Relaxed crystal structures

CsV2P5O16 (Pc), relaxed in r2SCAN+U:
{"group": "Pc", "cell": {"a": 7.568, "b": 9.465, "c": 10.288, "beta": 112.37}, "sites": [["Cs", "2a", 0, 0.1951, 0], ["V", "2a", 0.0685, 0.3702, 0.6073], ["V", "2a", 0.6216, 0.1423, 0.2153], ["P", "2a", 0.3849, 0.1389, 0.6181], ["P", "2a", 0.4311, 0.2935, 0.8743], ["P", "2a", 0.4838, 0.4598, 0.2392], ["P", "2a", 0.7206, 0.1273, 0.5504], ["P", "2a", 0.8739, 0.4169, 0.2711], ["O", "2a", 0.1899, 0.2, 0.5512], ["O", "2a", 0.2174, 0.2995, 0.8097], ["O", "2a", 0.3128, 0.4783, 0.6257], ["O", "2a", 0.3891, 0.0182, 0.1431], ["O", "2a", 0.4824, 0.3063, 0.2715], ["O", "2a", 0.5048, 0.2126, 0.7674], ["O", "2a", 0.5059, 0.1802, 0.5294], ["O", "2a", 0.5202, 0.448, 0.8796], ["O", "2a", 0.5221, 0.229, 0.015], ["O", "2a", 0.6665, 0.4944, 0.2046], ["O", "2a", 0.7026, 0.0696, 0.4075], ["O", "2a", 0.7716, 0.0135, 0.6617], ["O", "2a", 0.8437, 0.2583, 0.2547], ["O", "2a", 0.8455, 0.2567, 0.5971], ["O", "2a", 0.9562, 0.4621, 0.4235], ["O", "2a", 0.9825, 0.465, 0.1842]]}

Sr2VO(PO4)2 (Cc), relaxed in r2SCAN+U:
{"group": "Cc", "cell": {"a": 7.361, "b": 15.831, "c": 6.997, "beta": 124.15}, "sites": [["Sr", "4a", 0, 0.792, 0.25], ["Sr", "4a", 0.0031, 0.3744, 0.2512], ["V", "4a", 0.0001, 0.9953, 0.0217], ["P", "4a", 0.0011, 0.1721, 0.2484], ["P", "4a", 0.499, 0.9138, 0.7472], ["O", "4a", -0.0056, 0.9595, 0.2411], ["O", "4a", 0.9095, 0.1129, 0.033], ["O", "4a", 0.0975, 0.1135, 0.465], ["O", "4a", 0.8209, 0.2249, 0.232], ["O", "4a", 0.1781, 0.2265, 0.2629], ["O", "4a", 0.6802, 0.9727, 0.7694], ["O", "4a", 0.3227, 0.975, 0.7259], ["O", "4a", 0.6035, 0.8573, 0.9614], ["O", "4a", 0.3916, 0.8575, 0.5323]]}

Sr2VO(AsO4)2 (Cc), relaxed in r2SCAN+U:
{"group": "Cc", "cell": {"a": 7.519, "b": 16.303, "c": 7.193, "beta": 124.27}, "sites": [["Sr", "4a", 0, 0.7947, 0.25], ["Sr", "4a", 0.0056, 0.3744, 0.2537], ["V", "4a", 0.0019, 0.9947, 0.0277], ["As", "4a", 0.0022, 0.1724, 0.2498], ["As", "4a", 0.5007, 0.9123, 0.7484], ["O", "4a", 0.9942, 0.9629, 0.2403], ["O", "4a", 0.9114, 0.1106, 0.0196], ["O", "4a", 0.1026, 0.1115, 0.4823], ["O", "4a", 0.8048, 0.2281, 0.2254], ["O", "4a", 0.1941, 0.2312, 0.2723], ["O", "4a", 0.6922, 0.9758, 0.7697], ["O", "4a", 0.3181, 0.9799, 0.7294], ["O", "4a", 0.6125, 0.8517, 0.9759], ["O", "4a", 0.3829, 0.8523, 0.5193]]}

SrVO3 (Pm-3m), relaxed in r2SCAN+U:
{"group": "Pm-3m", "cell": {"a": 3.844}, "sites": [["Sr", "1a", 0, 0, 0], ["V", "1b", 0.5, 0.5, 0.5], ["O", "3c", 0, 0.5, 0.5]]}

SrPbV2O6 (I4mm), relaxed in r2SCAN+U:
{"group": "I4mm", "cell": {"a": 5.392, "c": 8.845}, "sites": [["Pb", "2a", 0, 0, 0], ["Sr", "2a", 0, 0, 0.5194], ["V", "4b", 0, 0.5, 0.2799], ["O", "4b", 0, 0.5, 0.0908], ["O", "8c", 0.2525, 0.2525, 0.3341]]}

Sr4Sn3VO12 (P21), relaxed in r2SCAN+U:
{"group": "P2_1", "cell": {"a": 8.014, "b": 8.027, "c": 8.023, "beta": 90.16}, "sites": [["Sr", "2a", 0.7606, 0.252, 0.763], ["Sr", "2a", 0.2507, 0.2509, 0.2579], ["Sr", "2a", 0.255, 0.2529, 0.7624], ["Sr", "2a", 0.7654, 0.25, 0.245], ["V", "2a", 0.0027, 0.0233, 0.9985], ["Sn", "2a", 0.4999, 0.0001, 0.5004], ["Sn", "2a", 0.5001, -0.0013, -0.0002], ["Sn", "2a", 0.0002, -0.0017, 0.5007], ["O", "2a", 0.0171, 0.2365, 0.9842], ["O", "2a", 0.5351, 0.2499, 0.4531], ["O", "2a", 0.476, 0.2483, 0.0399], ["O", "2a", 0.9539, 0.2479, 0.5133], ["O", "2a", 0.7583, 0.0145, 0.0216], ["O", "2a", 0.2423, 0.9744, 0.9799], ["O", "2a", 0.9802, 0.9767, 0.7585], ["O", "2a", 0.0207, 0.0105, 0.2423], ["O", "2a", 0.249, 0.0446, 0.5197], ["O", "2a", 0.7508, 0.9542, 0.4813], ["O", "2a", 0.4796, 0.9552, 0.2495], ["O", "2a", 0.5212, 0.0441, 0.751]]}

Sr3(VO)2(AsO4)4 (P1), relaxed in r2SCAN+U:
{"group": "P1", "cell": {"a": 7.43, "b": 8.886, "c": 7.326, "alpha": 103.7, "beta": 125.76, "gamma": 65.81}, "sites": [["Sr", "1a", 0.205, 0.589, 0.25], ["Sr", "1a", 0.7866, 0.4186, 0.7524], ["Sr", "1a", 0.6261, 0.7466, 0.2459], ["V", "1a", -0.0079, 1.0002, 0.0271], ["V", "1a", 0.9958, 0.023, 0.5379], ["As", "1a", 0.8286, 0.3478, 0.2509], ["As", "1a", 0.1632, 0.6637, 0.7458], ["As", "1a", 0.5808, 0.8341, 0.7463], ["As", "1a", 0.4046, 0.1899, 0.2462], ["O", "1a", 0.0235, 0.9326, 0.232], ["O", "1a", 0.9508, 0.0885, 0.7369], ["O", "1a", 0.8141, 0.2178, 0.0266], ["O", "1a", 0.0174, 0.7983, 0.5205], ["O", "1a", 0.9869, 0.2169, 0.4755], ["O", "1a", 0.1899, 0.7875, 0.9773], ["O", "1a", 0.5808, 0.4618, 0.2378], ["O", "1a", -0.0226, 0.5741, 0.6788], ["O", "1a", 0.9519, 0.4689, 0.2568], ["O", "1a", 0.4301, 0.569, 0.7963], ["O", "1a", 0.7252, 0.9562, 0.7741], ["O", "1a", 0.6736, 0.0551, 0.2853], ["O", "1a", 0.3272, 0.9573, 0.7347], ["O", "1a", 0.2862, 0.0441, 0.2092], ["O", "1a", 0.7635, 0.7149, 0.9752], ["O", "1a", 0.4652, 0.3078, 0.4731], ["O", "1a", 0.5062, 0.7255, 0.5096], ["O", "1a", 0.2186, 0.3098, 0.0196]]}

Sr4VSb3O14 (Pmc21), relaxed in r2SCAN+U:
{"group": "Pmc2_1", "cell": {"a": 10.286, "b": 7.636, "c": 7.499}, "sites": [["Sr", "2a", 0, 0.4711, 0.2452], ["Sr", "2b", 0.5, -0.0001, 0.25], ["Sr", "4c", 0.2456, 0.7525, -0.0004], ["V", "2a", 0, 0.9824, 0.2157], ["Sb", "2b", 0.5, 0.5008, 0.2496], ["Sb", "4c", 0.247, 0.2452, -0.0002], ["O", "2a", 0, 0.9074, 0.007], ["O", "2b", 0.5, 0.4031, 0.4993], ["O", "4c", 0.1552, 0.4658, -0.0056], ["O", "4c", 0.3432, 0.0291, 0.0001], ["O", "4c", 0.1253, 0.1692, 0.1975], ["O", "4c", 0.1283, 0.1642, 0.7995], ["O", "4c", 0.3661, 0.3195, 0.2031], ["O", "4c", 0.3666, 0.3172, 0.7958]]}

Sr2VSb3O12 (P2), no spin, relaxed in r2SCAN+U:
{"group": "P2", "cell": {"a": 5.227, "b": 9.054, "c": 5.369, "beta": 90.01}, "sites": [["Sr", "1a", 0, 0, 0], ["Sr", "1c", 0.5, 0.4822, 0], ["V", "1b", 0, 0.3244, 0.5], ["Sb", "1b", 0, 0.6535, 0.5], ["Sb", "1d", 0.5, 0.1616, 0.5], ["Sb", "1d", 0.5, 0.8238, 0.5], ["O", "2e", 0.1138, 0.4817, 0.7004], ["O", "2e", 0.1858, 0.191, 0.7016], ["O", "2e", 0.186, 0.8021, 0.7061], ["O", "2e", 0.2941, 0.3011, 0.2983], ["O", "2e", 0.3149, 0.6749, 0.2954], ["O", "2e", 0.3775, 0.9925, 0.2938]]}

Sr2VSi2O8 (P4bm), relaxed in r2SCAN+U:
{"group": "P4bm", "cell": {"a": 8.37, "c": 5.017}, "sites": [["Sr", "4c", 0.3287, 0.8287, 0], ["V", "2a", 0, 0, 0.444], ["Si", "4c", 0.1309, 0.6309, 0.4621], ["O", "2b", 0, 0.5, 0.3419], ["O", "4c", 0.1302, 0.6302, 0.7794], ["O", "8d", 0.296, 0.5801, 0.3176], ["O", "2a", 0, 0, 0.7683]]}

Sr4Sn3VO12 (P1), relaxed in r2SCAN+U:
{"group": "P1", "cell": {"a": 8.04, "b": 8.016, "c": 8.007, "alpha": 90.19, "beta": 90.18, "gamma": 90.21}, "sites": [["Sr", "1a", 0.76, 0.768, 0.245], ["Sr", "1a", 0.2653, 0.2623, 0.2477], ["Sr", "1a", 0.2636, 0.7722, 0.2462], ["Sr", "1a", 0.7692, 0.2576, 0.2513], ["Sr", "1a", 0.2529, 0.2454, 0.7579], ["Sr", "1a", 0.7461, 0.7562, 0.7563], ["Sr", "1a", 0.751, 0.2459, 0.761], ["Sr", "1a", 0.2462, 0.7574, 0.757], ["V", "1a", 0.0284, 1.007, 1.0018], ["V", "1a", 0.5283, 0.0089, 0.0049], ["Sn", "1a", 0.0036, 0.508, 0.0024], ["Sn", "1a", 0.5036, 0.5075, 0.0025], ["Sn", "1a", 0.0034, 0.0073, 0.503], ["Sn", "1a", 0.5033, 0.0078, 0.5027], ["Sn", "1a", 0.0051, 0.5078, 0.5027], ["Sn", "1a", 0.505, 0.5076, 0.5023], ["O", "1a", 0.0101, 0.9786, 0.2446], ["O", "1a", 0.4824, 0.0314, 0.2448], ["O", "1a", 0.5427, 0.4752, 0.2515], ["O", "1a", 0.9579, 0.5287, 0.2519], ["O", "1a", 0.9886, 0.0358, 0.7607], ["O", "1a", 0.5143, 0.9823, 0.761], ["O", "1a", 0.4661, 0.5384, 0.753], ["O", "1a", 0.0509, 0.4851, 0.7535], ["O", "1a", 0.7418, 0.0164, 0.0169], ["O", "1a", 0.2418, 1.0008, 0.9903], ["O", "1a", 0.2532, 0.5176, 0.046], ["O", "1a", 0.7532, 0.5, 0.9589], ["O", "1a", 0.9912, 0.7658, 0.9753], ["O", "1a", 0.0065, 0.2498, 0.0294], ["O", "1a", 0.4902, 0.2496, 0.975], ["O", "1a", 0.5085, 0.7657, 0.0304], ["O", "1a", 0.753, 0.049, 0.4882], ["O", "1a", 0.253, 0.9662, 0.5192], ["O", "1a", 0.2547, 0.5467, 0.4615], ["O", "1a", 0.7549, 0.4687, 0.5435], ["O", "1a", 0.9641, 0.7581, 0.531], ["O", "1a", 0.0431, 0.2566, 0.4729], ["O", "1a", 0.4616, 0.257, 0.5277], ["O", "1a", 0.546, 0.7586, 0.4755]]}

Sr4Sn3VO12 (P21), relaxed in r2SCANh:
{"group": "P2_1", "cell": {"a": 7.989, "b": 8.001, "c": 7.998, "beta": 90.18}, "sites": [["Sr", "2a", 0.7593, 0.252, 0.7615], ["Sr", "2a", 0.2499, 0.2512, 0.2563], ["Sr", "2a", 0.2534, 0.2529, 0.7612], ["Sr", "2a", 0.7645, 0.2501, 0.2439], ["V", "2a", 0.0025, 0.0236, 0.9985], ["Sn", "2a", 0.4999, 0.0001, 0.5003], ["Sn", "2a", 0.5001, 0.9985, 0.9998], ["Sn", "2a", 0.0002, 0.9982, 0.5006], ["O", "2a", 0.0162, 0.2359, 0.9853], ["O", "2a", 0.5359, 0.2499, 0.4544], ["O", "2a", 0.4781, 0.2482, 0.0403], ["O", "2a", 0.9547, 0.2479, 0.5125], ["O", "2a", 0.7584, 0.0128, 0.0185], ["O", "2a", 0.2421, 0.9754, 0.9827], ["O", "2a", 0.9832, 0.9777, 0.7585], ["O", "2a", 0.0176, 0.0091, 0.2421], ["O", "2a", 0.249, 0.0443, 0.5165], ["O", "2a", 0.7507, 0.9544, 0.4844], ["O", "2a", 0.4824, 0.9554, 0.2495], ["O", "2a", 0.5184, 0.0436, 0.751]]}

Sr4Sn3VO12 (P21/c), relaxed in r2SCAN+U:
{"group": "P2_1/n", "cell": {"a": 8.032, "b": 7.942, "c": 8.051, "beta": 90.07}, "sites": [["Sr", "4e", 0.7576, 0.2483, 0.7634], ["Sr", "4e", 0.2613, 0.2513, 0.7578], ["V", "2a", 0, 0, 0], ["Sn", "2c", 0.5, 0, 0.5], ["Sn", "2b", 0.5, 0, 0], ["Sn", "2d", 0, 0, 0.5], ["O", "4e", 0.0241, 0.2364, 0.9712], ["O", "4e", 0.4613, 0.25, 0.0256], ["O", "4e", 0.7542, 0.0318, 0.0253], ["O", "4e", 0.0253, 0.0286, 0.2459], ["O", "4e", 0.2517, 0.0342, 0.5265], ["O", "4e", 0.5261, 0.0298, 0.7482]]}

Sr4Sn3VO12 (P21/c), relaxed in r2SCAN+U:
{"group": "P2_1/c", "cell": {"a": 15.972, "b": 5.668, "c": 5.665, "beta": 90.16}, "sites": [["Sr", "4e", 0.1116, 1.0006, 0.507], ["Sr", "4e", 0.3714, 0.0047, 0.4732], ["V", "2a", 0, 0, 0], ["Sn", "4e", 0.2447, -0.0025, -0.0034], ["Sn", "2b", 0.5, 0, 0], ["O", "4e", 0.1157, 0.0423, 0.9954], ["O", "4e", 0.3723, 0.9416, 0.0098], ["O", "4e", 0.009, 0.7505, 0.7495], ["O", "4e", 0.23, 0.7065, 0.7906], ["O", "4e", 0.2575, 0.2903, 0.2072], ["O", "4e", 0.5163, 0.7108, 0.7891]]}

Sr4Sn3VO12 (P21/c), relaxed in r2SCAN+U:
{"group": "P2_1/c", "cell": {"a": 8.013, "b": 8.026, "c": 16.047, "beta": 90.16}, "sites": [["Sr", "4e", 0.7606, 0.2535, 0.1315], ["Sr", "4e", 0.2507, 0.2526, 0.3789], ["Sr", "4e", 0.255, 0.2538, 0.1312], ["Sr", "4e", 0.7654, 0.252, 0.3725], ["V", "4e", 0.0023, 0.0251, 0.2491], ["Sn", "4e", 0.5003, 0.9998, 0.2498], ["Sn", "2a", 0, 0, 0], ["Sn", "2b", 0.5, 0, 0], ["Sn", "2c", 0, 0, 0.5], ["Sn", "2d", 0.5, 0, 0.5], ["O", "4e", 0.0171, 0.2383, 0.2422], ["O", "4e", 0.5352, 0.25, 0.4766], ["O", "4e", 0.4761, 0.2493, 0.27], ["O", "4e", 0.9538, 0.25, 0.5066], ["O", "4e", 0.7583, 0.0159, 0.2608], ["O", "4e", 0.2423, 0.9761, 0.2399], ["O", "4e", 0.9796, 0.9791, 0.1291], ["O", "4e", 0.02, 0.0123, 0.371], ["O", "4e", 0.2492, 0.0451, 0.5088], ["O", "4e", 0.7509, 0.9546, 0.9896], ["O", "4e", 0.4804, 0.9554, 0.3746], ["O", "4e", 0.5222, 0.0442, 0.1253]]}
